Relaxed structures: Fm-3m CaTe(100) on I4/mmm Ca4As2O(001)

5 cells of CaTe(100) on 5 of Ca4As2O(001), with [03-1] along [2-10]; the film is strained by +0.7% and +0.7% in the plane and +0.0% along its normal. The learned potential PET-MAD placed the film on the substrate, for up to three pairs of terminations. DFT then relaxed up to 6 Å on each side of the interface, with the rest of the substrate held and the rest of the film rigid, and the same atoms of each slab alone.

The interface (30 As, 90 Ca, 15 O and 30 Te atoms), relaxed in r2SCAN+rVV10:
165
Lattice="4.5304 9.0607 0 -9.0607 4.5304 0 0 0 53.76" pbc="T T F"
Ca 0.002 0.004 7.152
Ca -4.529 4.535 7.152
Ca 0.001 4.535 7.152
Ca -4.529 9.065 7.152
Ca 0.002 9.065 7.152
As -2.268 2.263 7.558
As -6.798 6.793 7.558
As -2.268 6.793 7.558
As 2.263 6.793 7.558
As -2.268 11.324 7.558
O -4.531 4.529 9.623
O -0.001 4.529 9.623
O -4.531 9.06 9.623
O -0.001 9.06 9.623
O 4.53 9.06 9.623
Ca -0.003 2.265 9.673
Ca -6.798 4.53 9.67
Ca -2.268 4.53 9.67
Ca 2.263 4.53 9.67
Ca -4.533 6.795 9.673
Ca -0.003 6.795 9.673
Ca -2.268 9.061 9.67
Ca 2.263 9.061 9.67
Ca -4.533 11.326 9.673
Ca -0.003 11.326 9.673
As -2.265 2.265 11.771
As -6.796 6.795 11.771
As -2.265 6.795 11.771
As 2.265 6.795 11.771
As -2.265 11.326 11.771
Ca 0 0 12.3
Ca -4.53 4.53 12.3
Ca 0 4.53 12.3
Ca -4.53 9.061 12.3
Ca 0 9.061 12.3
Ca -2.265 2.265 14.716
Ca -6.796 6.795 14.716
Ca -2.265 6.795 14.716
Ca 2.265 6.795 14.716
Ca -2.265 11.326 14.716
As 0 0 15.245
As -4.53 4.53 15.245
As 0 4.53 15.245
As -4.53 9.061 15.245
As 0 9.061 15.245
Ca -4.53 2.265 17.347
O -2.265 2.265 17.347
Ca 0 2.265 17.347
Ca -6.796 4.53 17.347
Ca -2.265 4.53 17.347
Ca 2.265 4.53 17.347
O -6.796 6.795 17.347
Ca -4.53 6.795 17.347
O -2.265 6.795 17.347
Ca 0 6.795 17.347
O 2.265 6.795 17.347
Ca -2.265 9.061 17.347
Ca 2.265 9.061 17.347
Ca -4.53 11.326 17.347
O -2.265 11.326 17.347
As 0 0 19.45
As -4.53 4.53 19.45
As 0 4.53 19.45
As -4.53 9.061 19.45
As 0 9.061 19.45
Ca -2.265 2.265 19.979
Ca -6.796 6.795 19.979
Ca -2.265 6.795 19.979
Ca 2.265 6.795 19.979
Ca -2.265 11.326 19.979
Ca 0 0 22.395
Ca -4.53 4.53 22.395
Ca 0 4.53 22.395
Ca -4.53 9.061 22.395
Ca 0 9.061 22.395
As -2.265 2.265 22.924
As -6.796 6.795 22.924
As -2.265 6.795 22.924
As 2.265 6.795 22.924
As -2.265 11.326 22.924
Ca -4.508 2.279 25.024
Ca -6.81 4.549 25.015
O 0.003 4.526 24.988
Ca -4.528 6.794 25.013
Ca -2.246 9.034 25.016
Ca 2.266 9.062 25.014
Ca -4.55 11.305 25.008
Ca 0.016 2.264 25.064
O -4.56 4.526 25.09
Ca -2.264 4.512 25.054
Ca 2.264 4.545 25.059
Ca -0.016 6.792 25.055
O -4.502 9.064 25.088
O -0.002 9.086 25.08
O -4.523 13.559 25.108
As -2.177 2.251 27.126
As -2.281 6.703 27.11
As 2.167 6.819 27.129
As -6.767 6.894 27.145
As -2.258 11.314 27.228
Ca -0.001 4.52 27.592
Ca -4.705 4.609 27.567
Ca -4.35 8.999 27.567
Ca 0.075 9.224 27.572
Ca -4.591 13.388 27.563
Ca -2.233 11.236 30.489
Te -6.23 5.257 30.648
Te -5.314 11.764 30.646
Te 0.033 4.442 30.743
Te -2.758 8.145 30.655
Te 0.859 10.702 30.658
Ca -0.543 1.346 30.838
Ca -3.061 5.002 30.827
Ca 0.622 7.536 30.792
Ca -5.932 8.367 30.795
Ca -6.294 5.291 33.845
Ca -2.695 8.112 33.838
Ca 0.886 10.761 33.845
Te -2.231 11.235 33.844
Ca -5.353 11.688 33.838
Te -0.426 1.283 33.888
Ca 0.036 4.439 33.928
Te -3.118 4.893 33.887
Te 0.496 7.585 33.873
Te -5.877 8.503 33.873
Ca -0.422 1.26 37.035
Te 0.031 4.431 37.035
Ca -3.141 4.884 37.035
Te -6.312 5.337 37.035
Ca 0.484 7.602 37.035
Te -2.688 8.055 37.035
Ca -5.859 8.508 37.035
Te 0.937 10.773 37.035
Ca -2.235 11.226 37.035
Te -5.406 11.68 37.035
Te -0.422 1.26 40.214
Ca 0.031 4.431 40.214
Te -3.141 4.884 40.214
Ca -6.312 5.337 40.214
Te 0.484 7.602 40.214
Ca -2.688 8.055 40.214
Te -5.859 8.508 40.214
Ca 0.937 10.773 40.214
Te -2.235 11.226 40.214
Ca -5.406 11.68 40.214
Ca -0.412 1.263 43.411
Te 0.037 4.433 43.361
Ca -3.13 4.887 43.411
Te -6.306 5.339 43.361
Ca 0.494 7.606 43.411
Te -2.681 8.058 43.361
Ca -5.849 8.512 43.411
Te 0.943 10.776 43.361
Ca -2.224 11.23 43.411
Te -5.4 11.682 43.361
Ca 0.039 4.432 46.446
Ca -6.304 5.338 46.446
Ca -2.68 8.057 46.446
Ca 0.945 10.775 46.446
Ca -5.398 11.681 46.446
Te -0.415 1.262 46.608
Te -3.133 4.886 46.608
Te 0.491 7.605 46.608
Te -5.851 8.511 46.608
Te -2.227 11.229 46.608

The strained slab of Fm-3m CaTe(100) alone (30 Ca and 30 Te atoms), relaxed in r2SCAN+rVV10:
60
Lattice="4.5304 9.0607 0 -9.0607 4.5304 0 0 0 30.24" pbc="T T F"
Te 0.04 4.434 7.135
Te -6.305 5.338 7.138
Te -2.681 8.057 7.14
Te 0.94 10.776 7.139
Te -5.4 11.682 7.139
Ca -0.416 1.261 7.302
Ca -3.132 4.887 7.304
Ca 0.492 7.603 7.303
Ca -5.852 8.507 7.302
Ca -2.228 11.223 7.303
Ca 0.04 4.431 10.329
Ca -6.306 5.335 10.33
Ca -2.684 8.054 10.331
Ca 0.942 10.773 10.33
Ca -5.401 11.68 10.331
Te -0.418 1.261 10.384
Te -3.136 4.885 10.386
Te 0.488 7.604 10.384
Te -5.857 8.51 10.385
Te -2.23 11.226 10.383
Ca -0.422 1.26 13.531
Te 0.031 4.431 13.531
Ca -3.141 4.884 13.531
Te -6.312 5.337 13.531
Ca 0.484 7.602 13.531
Te -2.688 8.055 13.531
Ca -5.859 8.508 13.531
Te 0.937 10.773 13.531
Ca -2.235 11.226 13.531
Te -5.406 11.68 13.531
Te -0.422 1.26 16.71
Ca 0.031 4.431 16.71
Te -3.141 4.884 16.71
Ca -6.312 5.337 16.71
Te 0.484 7.602 16.71
Ca -2.688 8.055 16.71
Te -5.859 8.508 16.71
Ca 0.937 10.773 16.71
Te -2.235 11.226 16.71
Ca -5.406 11.68 16.71
Ca -0.412 1.263 19.908
Te 0.037 4.433 19.858
Ca -3.13 4.887 19.908
Te -6.306 5.339 19.858
Ca 0.494 7.606 19.908
Te -2.681 8.058 19.858
Ca -5.849 8.512 19.908
Te 0.943 10.776 19.858
Ca -2.224 11.23 19.908
Te -5.4 11.682 19.858
Ca 0.039 4.432 22.943
Ca -6.304 5.338 22.943
Ca -2.68 8.057 22.943
Ca 0.945 10.775 22.943
Ca -5.398 11.681 22.943
Te -0.415 1.262 23.105
Te -3.133 4.886 23.105
Te 0.491 7.605 23.105
Te -5.851 8.511 23.105
Te -2.227 11.229 23.105
